Relaxed crystal structures

Zr30N36Cl (Cm), no spin, relaxed in r2SCAN:
{"group": "Cm", "cell": {"a": 16.78, "b": 9.807, "c": 11.132, "beta": 108.9}, "sites": [["Zr", "2a", 0.8333, 0, 0.75], ["Zr", "2a", 0.3218, 0, -0.0161], ["Zr", "2a", 0.6638, 0, -0.0063], ["Zr", "2a", -0.0015, 0, 0.506], ["Zr", "2a", 0.3278, 0, 0.4913], ["Zr", "2a", 0.6608, 0, 0.4954], ["Zr", "4b", -0.0066, 0.3392, -0.0109], ["Zr", "4b", 0.3336, 0.3417, 0.0011], ["Zr", "4b", 0.6568, 0.3449, 1.0025], ["Zr", "4b", -0.0039, 0.3397, 0.4973], ["Zr", "4b", 0.3327, 0.3375, 0.4943], ["Zr", "4b", 0.6622, 0.3387, 0.4991], ["Zr", "4b", -0.0028, 0.1598, 0.2414], ["Zr", "4b", 0.3319, 0.1681, 0.2426], ["Zr", "4b", 0.6635, 0.16, 0.2468], ["Zr", "4b", 0.0006, 0.1595, 0.7547], ["Zr", "4b", 0.3272, 0.1621, 0.7399], ["Zr", "4b", 0.6603, 0.1733, 0.7498], ["N", "2a", 0.0737, 0, 0.3799], ["N", "2a", 0.4097, 0, 0.377], ["N", "2a", 0.743, 0, 0.3794], ["N", "2a", 0.0778, 0, 0.8719], ["N", "2a", 0.4059, 0, 0.8726], ["N", "2a", 0.7455, 0, 0.87], ["N", "2a", 0.268, 0, 0.1225], ["N", "2a", 0.5875, 0, 0.1132], ["N", "2a", 0.9164, 0, 0.1221], ["N", "2a", 0.2498, 0, 0.6141], ["N", "2a", 0.5843, 0, 0.6191], ["N", "2a", 0.9142, 0, 0.6247], ["N", "4b", 0.0702, 0.2241, 0.1263], ["N", "4b", 0.4065, 0.1803, 0.1138], ["N", "4b", 0.742, 0.1786, 0.1163], ["N", "4b", 0.0749, 0.177, 0.6168], ["N", "4b", 0.4063, 0.1725, 0.6122], ["N", "4b", 0.7464, 0.1676, 0.623], ["N", "4b", 0.2523, 0.18, 0.3773], ["N", "4b", 0.587, 0.1729, 0.383], ["N", "4b", 0.9197, 0.1801, 0.3776], ["N", "4b", 0.2483, 0.1759, 0.877], ["N", "4b", 0.5856, 0.1771, 0.8809], ["N", "4b", 0.9072, 0.1795, 0.8628], ["Cl", "2a", 0.1332, 0, 0.1682]]}

Zr30(CN2)N34 (Cm), no spin, relaxed in r2SCAN:
{"group": "Cm", "cell": {"a": 16.867, "b": 9.611, "c": 11.162, "beta": 109.3}, "sites": [["Zr", "2a", 0.993, 0, 0.99], ["Zr", "2a", 0.3429, 0, 0.0128], ["Zr", "2a", 0.6733, 0, 0.0124], ["Zr", "2a", 0.0075, 0, 0.5118], ["Zr", "2a", 0.3408, 0, 0.5117], ["Zr", "2a", 0.6746, 0, 0.5132], ["Zr", "4b", 0.0079, 0.3406, 0.0135], ["Zr", "4b", 0.3386, 0.3396, 0.0127], ["Zr", "4b", 0.6765, 0.3488, 0.0105], ["Zr", "4b", 0.0089, 0.3406, 0.5118], ["Zr", "4b", 0.3404, 0.3395, 0.5115], ["Zr", "4b", 0.6743, 0.3397, 0.5121], ["Zr", "4b", 0.0055, 0.1671, 0.2633], ["Zr", "4b", 0.3431, 0.1673, 0.2618], ["Zr", "4b", 0.6767, 0.1636, 0.2653], ["Zr", "4b", 0.0089, 0.1703, 0.7598], ["Zr", "4b", 0.3421, 0.168, 0.7636], ["Zr", "4b", 0.6748, 0.1669, 0.762], ["N", "2a", 0.0862, 0, 0.3923], ["N", "2a", 0.4209, 0, 0.3923], ["N", "2a", 0.7539, 0, 0.3894], ["N", "2a", 0.0793, 0, 0.8751], ["N", "2a", 0.425, 0, 0.8939], ["N", "2a", 0.752, 0, 0.8907], ["N", "2a", 0.2759, 0, 0.1437], ["N", "2a", 0.5955, 0, 0.1341], ["N", "2a", 0.9273, 0, 0.1323], ["N", "2a", 0.2625, 0, 0.6316], ["N", "2a", 0.5959, 0, 0.6355], ["N", "2a", 0.9291, 0, 0.6324], ["N", "4b", 0.096, 0.1333, 0.1485], ["N", "4b", 0.4217, 0.1773, 0.132], ["N", "4b", 0.752, 0.178, 0.1304], ["N", "4b", 0.0866, 0.1756, 0.6311], ["N", "4b", 0.42, 0.175, 0.6311], ["N", "4b", 0.7535, 0.1764, 0.632], ["N", "4b", 0.2633, 0.1744, 0.3934], ["N", "4b", 0.5956, 0.176, 0.3919], ["N", "4b", 0.9293, 0.1739, 0.3936], ["N", "4b", 0.2622, 0.1734, 0.8927], ["N", "4b", 0.5966, 0.1785, 0.8957], ["N", "4b", 0.925, 0.1772, 0.8872], ["C", "2a", 0.123, 0, 0.129]]}

Zr5N6 (C2/m), relaxed in LDA:
{"group": "C2/m", "cell": {"a": 5.516, "b": 9.53, "c": 5.489, "beta": 109.35}, "sites": [["Zr", "2a", 0, 0, 0], ["Zr", "4g", 0, 0.3399, 0], ["Zr", "4h", 0, 0.1675, 0.5], ["N", "4i", 0.237, 0, 0.7555], ["N", "8j", 0.238, 0.1742, 0.2401]]}
